Relaxed crystal structures

Tl2Pd3Se4 (Fmmm), relaxed in r2SCAN+rVV10:
{"group": "Fmmm", "cell": {"a": 6.157, "b": 11.34, "c": 12.217}, "sites": [["Tl", "8i", 0, 0, 0.3632], ["Pd", "4a", 0, 0, 0], ["Pd", "8e", 0.25, 0.25, 0], ["Se", "16m", 0, 0.1613, 0.1351]]}

PdSnSe (Pca21), relaxed in r2SCAN+rVV10:
{"group": "Pca2_1", "cell": {"a": 6.307, "b": 6.317, "c": 6.276}, "sites": [["Pd", "4a", -0.0006, 0.2568, 0], ["Sn", "4a", 0.6185, 0.8712, 0.6176], ["Se", "4a", 0.3743, 0.6294, 0.3753]]}

PdGeSe (P21/c), relaxed in r2SCAN+rVV10:
{"group": "P2_1/c", "cell": {"a": 6.284, "b": 6.075, "c": 6.167, "beta": 103.27}, "sites": [["Pd", "4e", 0.2411, -0.0107, 0.2544], ["Ge", "4e", 0.1387, 0.879, 0.8587], ["Se", "4e", 0.6584, 0.8756, 0.3381]]}

PdZrSe2 (P3m1), relaxed in r2SCAN:
{"group": "P3m1", "cell": {"a": 4.061, "c": 6.229}, "sites": [["Zr", "1a", 0, 0, 0], ["Se", "1b", "1/3", "2/3", 0.2313], ["Se", "1c", "2/3", "1/3", 0.7571], ["Pd", "1c", "2/3", "1/3", 0.3323]]}

PdSnSe (P213), relaxed in r2SCAN+rVV10:
{"group": "P2_13", "cell": {"a": 6.302}, "sites": [["Pd", "4a", 0.9954, 0.9954, 0.9954], ["Sn", "4a", 0.6198, 0.6198, 0.6198], ["Se", "4a", 0.3749, 0.3749, 0.3749]]}

PdSiSe (P213), relaxed in LDA:
{"group": "P2_13", "cell": {"a": 5.885}, "sites": [["Pd", "4a", 0.0131, 0.0131, 0.0131], ["Si", "4a", 0.611, 0.611, 0.611], ["Se", "4a", 0.3794, 0.3794, 0.3794]]}
